Relaxed structures: amorphous Zr71Ta23Hf6 oxide

A learned potential made each cell by melting and quenching, and DFT then relaxed it at 0 K.

A cell of the glass, with its volume free (Hf2O70Ta8Zr23), relaxed in r2SCAN+rVV10:
103
Lattice="10.9276 0 0 0 10.9276 0 0 0 10.9276" pbc="T T T"
Zr 8.245 4.853 0
O 5.805 0.265 0.148
Zr 0.155 6.141 0.087
O 8.24 6.921 0.118
Zr 9.018 8.943 0.137
Zr 1.473 9.158 0.126
O 6.134 5.337 0.198
O 2.796 10.871 0.22
O 10.713 10.227 0.332
Hf 6.222 7.447 0.467
O 0.673 1.639 0.633
O 1.946 7.117 0.6
O 9.943 4.82 1.098
O 3.882 1.968 1.487
Zr 5.403 3.61 1.547
O 7.559 3.686 1.462
O 8.183 9.988 1.646
Zr 0.379 3.366 1.714
O 3.87 4.86 1.74
O 5.518 8.825 1.834
O 10.096 7.611 1.866
O 1.801 9.376 2.129
Zr 6.471 10.726 2.111
Hf 2.213 0.615 2.199
Zr 2.667 6.233 2.372
O 7.136 7.047 2.504
O 6.465 1.78 2.618
O 1.062 5.05 2.743
O 9.787 2.654 2.833
O 0.464 0.191 3.186
O 1.649 2.419 3.17
Zr 7.817 3.06 3.447
O 5.972 4.297 3.429
Ta 8.853 7.323 3.352
O 3.486 0.122 3.582
O 3.979 7.21 3.577
O 9.206 5.502 3.791
Zr 5.783 8.069 3.797
Zr 0.566 9.124 3.826
O 9.379 9.211 3.777
O 1.49 7.166 3.914
O 6.04 10.116 4.004
Zr 10.582 1.521 4.486
O 8.534 1.415 4.622
Zr 0.16 5.636 4.765
O 3.058 5.063 4.892
O 10.178 7.454 5.004
O 7.516 7.898 4.983
Zr 2.181 3.184 5.109
O 0.164 3.633 5.051
O 4.05 2.493 5.297
Zr 5.251 4.293 5.297
Zr 4.362 10.581 5.261
O 7.031 3.202 5.439
O 2.058 9.197 5.411
Zr 2.993 7.225 5.508
O 10.632 10.506 5.485
O 4.755 8.623 5.61
O 5.575 6.201 5.72
O 1.252 1.442 5.849
Zr 9.15 9.077 5.949
O 5.63 0.938 6.278
Ta 7.507 1.457 6.399
O 1.179 6.463 6.442
O 7.982 10.572 6.396
O 3.181 0.157 6.923
O 9.757 5.264 6.869
Zr 1.184 10.54 6.915
O 9.155 2.414 7.003
Zr 6.437 7.601 7.048
O 2.63 3.516 7.233
O 10.827 8.884 7.347
Zr 4.064 1.953 7.421
O 5.328 3.597 7.41
O 8.509 7.693 7.428
O 3.747 7.24 7.471
Zr 10.574 6.955 7.88
O 6.132 9.424 7.984
Ta 9.462 3.873 8.127
O 7.247 1.282 8.324
O 0.378 3.518 8.367
O 6.173 6.453 8.6
O 0.445 0.542 8.694
O 4.847 0.644 8.911
O 7.7 4.169 9.003
O 1.395 6.096 9.043
Ta 2.03 4.033 9.063
Zr 5.672 4.599 9.115
Ta 3.154 7.138 9.195
O 2.252 8.807 9.197
O 3.663 5.131 9.342
Ta 6.646 10.664 9.262
O 2.938 2.323 9.43
O 9.853 5.49 9.463
O 8.702 10.751 9.855
O 9.519 2.648 10.002
O 10.691 7.953 10.071
Ta 10.343 0.963 10.156
O 7.035 8.971 10.344
O 5.287 2.942 10.459
O 4.44 7.562 10.482
Ta 4.132 1.292 10.63
O 1.329 4.289 10.899

A cell of the glass, with its volume free (Hf2O70Ta8Zr23), relaxed in r2SCAN+rVV10:
103
Lattice="10.9007 0 0 0 10.9007 0 0 0 10.9007" pbc="T T T"
Zr 6.867 7.512 0.038
O 8.563 3.424 0.1
O 2.451 4.426 0.114
O 2.428 0.878 0.202
O 6.17 5.525 0.172
Hf 4.588 4.163 0.312
Zr 3.757 10.082 0.448
O 8.568 6.131 0.466
O 5.6 9.053 0.466
O 8.495 8.602 0.909
O 0.397 2.213 1.253
O 1.59 7.389 1.26
Zr 10.144 7.408 1.405
Zr 8.896 1.879 1.593
O 9.605 10.842 1.637
O 5.043 0.201 1.653
O 3.579 2.682 1.693
O 5.974 3.598 1.815
O 10.854 5.407 1.826
O 4.102 5.586 1.836
Zr 7.277 5.11 1.907
Zr 2.02 5.437 1.856
O 2.305 10.172 1.941
Zr 2.054 1.308 2.245
O 6.525 7.287 2.189
Zr 5.994 9.437 2.59
O 7.242 1.538 2.692
O 4.136 8.518 2.667
Zr 5.164 1.893 2.824
O 8.673 3.793 2.784
O 10.845 8.62 2.984
O 8.974 6.434 3.156
Zr 2.009 8.772 3.374
O 1.473 4.204 3.509
Zr 4.553 6.579 3.499
O 2.484 6.743 3.616
Zr 9.83 10.385 3.648
O 9.555 1.496 3.653
Zr 10.356 4.771 3.689
O 8.021 9.072 3.714
O 3.357 1.318 3.789
O 6.502 5.601 3.893
O 0.965 0.064 3.967
O 5.587 10.704 4.087
Ta 7.599 7.247 4.287
Zr 7.92 2.588 4.507
O 5.743 2.803 4.584
O 3.976 4.772 4.685
O 5.752 8.041 4.653
O 3.009 9.563 5.01
O 0.355 5.738 5.243
O 9.627 3.652 5.286
Zr 2.318 0.768 5.453
O 1.777 2.676 5.529
Ta 2.163 4.525 5.458
O 7.474 1.006 5.594
Hf 4.903 9.743 5.67
O 9.532 10.445 5.835
O 8.393 6.684 5.859
O 0.429 8.428 5.856
O 7.318 4.073 5.964
Ta 5.36 4.044 6.073
O 2.768 6.379 6.403
O 4.124 0.593 6.595
O 5.502 5.839 6.718
Zr 8.966 4.895 6.765
O 3.556 3.801 6.98
O 6.656 9.634 6.951
O 1.221 0.214 7.112
Zr 0.849 6.765 7.059
Ta 10.886 9.778 7.1
Ta 8.061 0.24 7.155
O 1.119 4.587 7.203
O 4.395 8.715 7.476
O 5.838 2.871 7.573
O 8.688 1.812 7.948
Zr 4.233 6.665 7.981
O 10.056 6.028 8.085
O 9.353 10.039 8.283
Zr 4.452 1.649 8.384
O 0.704 8.506 8.398
O 6.539 0.573 8.504
O 8.2 4.333 8.609
Ta 5.788 9.465 8.725
Zr 2.292 4.317 8.824
O 2.095 6.477 8.844
O 2.534 2.265 8.994
O 5.693 7.529 9.194
O 4.205 5.018 9.268
Zr 7.395 2.492 9.41
O 4.416 10.693 9.429
O 0.316 3.629 9.645
O 7.498 9.12 9.59
O 10.709 0.646 9.864
Zr 9.625 4.948 9.967
O 5.4 2.585 10.091
Ta 1.347 7.833 10.169
Ta 0.989 1.903 10.319
O 3.083 8.52 10.261
O 0.024 6.448 10.469
Zr 9.136 10.132 10.531
O 8.049 0.968 10.747
O 10.884 8.987 10.885

A cell of the glass, with its volume free (Hf2O65Ta6Zr23), relaxed in r2SCAN+rVV10:
96
Lattice="10.7256 0 0 0 10.7256 0 0 0 10.7256" pbc="T T T"
O 1.184 0.343 0.088
O 2.831 2.598 0.145
O 7.271 9.018 0.292
O 6.378 5.85 0.492
O 4.991 7.89 0.62
O 4.015 10.285 0.617
O 10.143 4.899 0.701
O 3.564 5.082 0.661
Ta 8.253 5.073 0.714
Zr 1.392 5.91 1.108
Zr 1.211 9.319 1.118
Zr 0.672 2.121 1.24
O 0.149 7.508 1.221
Zr 8.933 8.262 1.284
O 7.67 3.597 1.598
Zr 5.893 10.053 1.591
O 4.902 1.958 1.773
Ta 4.86 6.222 1.783
O 10.045 9.818 1.933
Zr 3.501 3.341 2.065
O 1.432 3.998 2.118
O 9.834 1.697 2.227
O 8.493 6.404 2.256
O 7.021 0.805 2.495
O 3.007 6.674 2.509
O 2.141 1.512 2.588
O 5.207 4.465 2.596
O 7.654 9.115 2.768
O 2.108 9.356 2.889
Zr 6.548 2.743 3.096
O 5.526 7.141 3.227
Zr 8.847 0.258 3.282
O 0.23 5.846 3.361
O 5.004 9.555 3.36
Zr 3.511 8.122 4.002
O 3.006 3.675 4.067
Ta 9.014 6.011 4.127
Zr 1.817 0.355 4.19
Ta 1.145 4.334 4.229
O 8 4.505 4.321
O 8.013 2.004 4.429
O 0.063 2.9 4.543
Zr 6.568 8.795 4.614
O 10.627 10.626 4.569
O 5.436 2.525 4.783
O 8.144 7.413 4.923
O 8.001 10.241 5.122
O 2.925 9.71 5.212
O 2.484 7.108 5.544
O 5.039 7.734 5.543
O 10.123 5.38 5.638
O 2.6 1.393 5.764
Zr 9.142 3.26 5.893
O 5.614 10.269 5.887
O 1.806 4.602 5.979
Hf 6.751 1.26 6.05
Zr 3.746 3.156 6.065
Zr 9.87 10.305 6.469
O 9.002 1.346 6.615
Hf 0.953 6.393 6.74
Zr 3.846 10.626 6.789
O 7.322 3.241 6.937
O 10.508 8.183 6.931
O 4.807 1.726 7.028
Zr 4.081 6.837 7.043
O 4.388 4.769 7.15
O 10.307 3.512 7.523
O 0.691 0.215 7.597
O 3.521 8.743 7.755
O 8.496 9.509 7.774
O 6.805 0.857 8.07
O 2.399 6.155 8.062
O 2.604 2.993 8.173
O 7.515 7.159 8.169
O 10.391 6.235 8.435
Ta 9.288 7.835 8.516
Zr 1.498 1.382 8.923
Zr 7.119 2.737 8.871
O 3.36 0.306 8.951
O 4.845 6.552 9.059
O 5.804 9.033 9.102
Zr 3.405 4.545 9.215
Zr 10.385 4.329 9.278
Zr 7.806 10.539 9.493
O 5.234 3.213 9.589
O 8.285 4.347 9.619
O 8.557 1.577 9.747
Ta 6.453 7.376 9.801
Zr 3.799 8.92 9.789
O 0.274 2.562 10.02
O 1.504 4.987 10.033
O 9.641 9.063 9.961
Zr 4.446 1.445 10.425
O 8.461 6.907 10.368
O 6.282 0.66 10.661
O 2.261 7.991 10.68

A cell of the glass, with its volume free (Hf2O70Ta8Zr23), relaxed in r2SCAN+rVV10:
103
Lattice="10.8744 0 0 0 10.8744 0 0 0 10.8744" pbc="T T T"
Zr 4.842 1.362 0.174
Zr 2.664 6.961 0.175
Zr 10.323 5.674 0.384
Zr 0.921 2.116 0.507
O 4.78 3.372 0.533
O 1.445 8.685 0.468
O 7.223 5.865 0.566
O 9.411 9.963 0.652
O 9.73 1.524 0.831
O 4.078 8.397 0.773
O 6.848 1.032 1.313
Zr 5.692 7.017 1.282
Ta 8.17 2.645 1.556
O 9.324 4.217 1.567
O 1.114 0.298 1.719
O 1.125 6.051 1.667
Hf 2.721 9.927 1.712
O 6.608 8.886 1.832
O 4.344 0.427 1.947
O 3.8 6.059 1.868
O 1.891 3.056 1.981
O 9.51 6.676 2.207
Zr 9.999 0.04 2.402
O 7.027 3.659 2.619
Zr 2.496 4.745 2.662
Hf 6.085 10.604 2.944
O 2.071 8.174 3.007
O 8.933 1.806 3.147
Zr 8.211 5.261 3.133
O 6.799 6.685 3.052
O 8.148 10.394 3.132
Zr 8.148 8.367 3.153
O 10.251 8.998 3.17
Zr 0.279 7.183 3.438
O 4.446 9.36 3.528
O 2.064 10.472 3.996
O 6.107 1.487 4.054
O 3.584 4.182 4.276
O 1.4 5.488 4.296
O 9.264 4.066 4.441
Ta 3.032 8.816 4.549
O 9.107 6.848 4.642
O 6.728 9.045 4.564
O 0.775 2.103 4.85
Zr 7.76 2.569 4.851
O 6.528 4.285 4.86
Zr 4.787 2.73 5.095
O 3.566 1.333 5.528
O 3.245 7.127 5.452
O 0.608 7.775 5.516
Ta 1.689 0.686 5.598
Ta 2.781 5.246 5.851
O 9.232 1.777 5.966
Zr 10.506 3.471 5.967
O 5.913 7.018 6.036
O 8.889 8.95 6.276
O 2.742 9.611 6.285
O 0.154 10.619 6.25
Ta 6.935 8.586 6.397
O 6.154 2.325 6.536
Ta 9.896 7.187 6.497
O 7.204 10.715 6.479
O 1.634 3.899 6.561
O 4.446 4.554 6.606
Zr 6.451 5.217 6.639
O 8.184 4.023 6.787
O 10.468 5.441 6.878
Zr 9.197 0.006 7.039
O 1.847 1.37 7.472
O 2.12 6.109 7.47
O 7.988 6.962 7.461
Zr 1.939 8.131 7.475
Zr 5.928 0.758 7.841
O 5.817 9.169 7.799
O 10.775 7.932 8.041
O 10.436 3.119 8.06
O 4.074 0.019 8.333
O 8.072 1.318 8.427
Zr 1.062 4.605 8.603
Zr 8.503 3.407 8.653
O 6.479 4.875 8.774
O 1.493 9.629 8.762
O 9.171 10.041 8.961
Ta 2.265 0.517 9.059
O 5.292 2.364 9.119
O 2.993 4.183 9.094
O 3.288 7.884 9.073
O 9.172 5.068 9.585
Zr 4.743 9.144 9.628
Ta 4.745 4.207 9.709
Zr 7.734 6.64 9.672
O 6.198 0.009 9.933
O 1.047 6.264 9.912
O 0.525 0.582 9.961
Zr 10.716 9.115 10.016
O 6.312 7.964 10.208
Zr 8.213 0.418 10.363
O 2.721 1.912 10.366
O 4.533 5.965 10.435
O 9.482 7.452 10.433
O 7.846 2.622 10.506
O 0.44 3.875 10.508
O 3.443 10.515 10.649

A cell of the glass, with its volume free (Hf2O70Ta8Zr23), relaxed in r2SCAN+rVV10:
103
Lattice="10.8939 0 0 0 10.8939 0 0 0 10.8939" pbc="T T T"
O 10.71 9.249 0.061
O 1.482 3.042 0.371
Zr 6.46 8.961 0.374
O 0.077 6.769 0.47
O 5.396 6.342 0.812
O 7.349 1.892 1.028
Zr 0.908 4.899 0.997
O 2.574 10.684 1.048
O 4.553 2.23 1.062
O 7.696 5.178 1.123
Zr 3.504 6.89 1.087
Zr 1.237 1.313 1.318
Zr 8.764 3.372 1.259
Ta 10.639 8.256 1.701
O 7.096 7.676 2.018
O 10.138 1.748 2.066
O 4.19 8.544 2.095
O 6.731 10.159 2.291
O 2.038 6.076 2.396
O 9.413 9.64 2.354
O 10.52 4.411 2.487
O 4.638 4.741 2.503
Zr 6.51 5.737 2.636
O 1.306 8.542 2.621
O 2.304 2.637 2.737
Ta 4.261 2.963 2.755
Hf 2.97 9.863 2.912
O 9.845 7.163 3.075
O 8.097 4.015 3.224
O 1.193 0.324 3.286
O 5.992 2.352 3.346
O 4.232 0.457 3.42
Zr 9.897 0.428 3.544
Zr 7.862 8.652 3.609
Ta 6.151 0.322 3.742
O 8.049 1.09 3.951
Zr 9.624 5.352 3.987
O 7.671 6.638 4.287
Zr 1.836 6.95 4.318
Zr 1.895 1.99 4.68
O 3.824 3.045 4.733
O 6.115 4.845 4.692
O 2.753 8.851 4.694
O 3.364 5.98 4.828
O 6.504 9.635 4.778
Zr 7.268 2.965 4.936
O 9.307 9.513 4.881
O 10.65 1.686 5.095
O 0.454 5.548 5.125
O 6.016 1.204 5.616
O 8.727 4.509 5.64
O 2.615 0.594 5.933
Zr 4.351 4.605 5.987
O 0.721 7.992 6.125
O 1.761 3.206 6.215
Ta 7.357 5.802 6.268
O 0.238 10.382 6.412
O 8.381 2.025 6.489
O 8.735 7.242 6.482
O 5.657 6.552 6.619
Ta 9.882 8.753 6.597
Zr 2.196 9.56 6.572
O 6.544 3.869 6.75
Ta 10.068 1.097 6.903
Zr 0.934 4.886 7.16
Zr 6.221 0.234 7.346
O 3.665 8.279 7.285
O 3.004 5.446 7.363
O 8.876 10.474 7.414
O 4.21 3.228 7.639
O 6.465 9.137 7.618
Zr 2.871 1.768 7.741
O 4.287 0.106 7.886
O 0.762 1.394 7.901
O 10.196 3.755 7.885
Ta 5.201 7.854 8.128
Zr 8.102 3.326 8.156
O 7.712 5.431 8.213
O 10.164 8.74 8.542
O 0.706 6.28 8.555
O 6.631 1.639 8.739
O 1.834 3.635 8.734
O 1.89 9.558 8.659
O 9.349 1.584 8.829
O 4.996 6.125 9.069
Hf 3.62 4.602 9.164
Zr 0.239 2.661 9.545
Zr 0.884 7.903 9.61
Zr 9.559 10.467 9.639
O 2.78 1.264 9.667
O 4.863 8.711 9.869
Zr 3.389 10.267 10.046
O 7.709 3.543 10.132
O 5.242 3.773 10.104
O 7.198 7.504 10.079
Zr 6.738 5.557 10.173
O 7.936 10.111 10.54
O 5.342 0.147 10.65
O 0.053 0.873 10.606
Ta 6.006 1.99 10.636
O 10.161 4.032 10.802
O 2.639 5.438 10.757
O 2.532 8.212 10.776

A cell of the glass, with its volume free (Hf2O65Ta6Zr23), relaxed in r2SCAN+rVV10:
96
Lattice="10.6266 0 0 0 10.6266 0 0 0 10.6266" pbc="T T T"
O 1.279 5.183 0.238
O 10.051 2.536 0.3
Zr 3.231 4.521 0.318
O 2.094 2.738 0.443
O 6.986 8.829 0.591
O 6.85 5.823 0.672
O 10.05 7.436 0.699
O 4.608 3.147 1.069
O 0.673 0.245 1.262
O 8.743 0.152 1.427
O 5.436 0.749 1.405
Zr 5.454 7.246 1.36
Zr 0.454 3.714 1.509
O 3.816 5.97 1.726
O 9.369 4.945 1.804
Zr 2.598 0.111 1.937
O 6.948 3.203 2.042
Zr 6.939 10.156 2.118
Ta 7.536 4.954 2.399
Ta 10.175 6.915 2.462
O 2.415 3.777 2.713
O 3.127 9.012 2.663
Ta 5.325 2.315 2.835
O 0.99 5.804 2.93
O 5.803 8.58 2.854
Zr 10.178 10.46 2.932
O 3.564 1.52 3.147
O 6.088 6.012 3.163
O 8.42 6.795 3.228
O 0.042 8.53 3.232
O 0.176 2.931 3.374
Zr 2.928 5.396 3.697
O 8.05 9.472 3.73
O 1.433 0.337 3.784
O 6.381 1.001 3.778
O 5.045 3.653 4.125
O 9.159 1.082 4.159
O 7.926 4.306 4.242
Zr 2.029 2.358 4.409
Zr 6.882 7.677 4.399
Zr 3.103 8.912 4.659
O 2.263 6.946 4.843
Hf 9.458 3.014 4.874
O 4.771 7.703 5.106
Zr 7.713 0.217 5.343
O 2.401 4.161 5.398
O 4.28 10.285 5.444
Zr 6.37 4.301 5.727
O 0.427 1.901 5.798
O 7.78 2.343 5.889
O 6.62 6.299 5.937
O 1.462 9.159 5.929
O 9.736 7.315 6.003
O 10.131 4.421 6.103
O 7.398 8.848 6.086
O 3.048 1.876 6.218
O 4.404 5.118 6.421
Zr 1.059 7.106 6.502
O 9.504 10.237 6.465
Zr 0.797 0.226 6.835
O 5.283 2.834 6.936
Ta 4.893 7.014 6.989
Zr 4.525 0.624 7.129
O 6.625 0.509 7.161
Ta 3.405 3.625 7.284
Ta 8.942 8.466 7.324
O 7.601 4.346 7.447
O 3.076 7.489 7.459
O 5.222 8.751 7.793
O 2.663 10.52 7.94
Zr 7.376 2.313 7.973
Zr 10.39 4.052 7.973
O 1.073 5.708 7.983
O 1.561 2.997 8.102
O 0.094 8.152 8.175
O 9.287 2.297 8.419
O 5.633 6.166 8.519
O 7.793 7.494 8.521
O 3.866 2.115 8.8
O 0.38 0.447 8.892
O 8.638 9.8 8.87
O 3.523 4.593 8.972
O 5.062 0.014 9.235
Zr 7.328 5.431 9.206
Zr 3.387 8.93 9.193
O 9.434 5.35 9.282
Zr 6.673 9.357 9.295
Zr 2.01 1.448 9.538
O 6.49 3.431 9.541
Hf 0.477 6.762 9.727
O 7.282 1.013 9.837
O 2.051 7.847 10.107
Zr 9.381 0.812 10.16
Zr 5.398 1.838 10.274
O 4.798 8.077 10.327
O 2.986 10.605 10.588
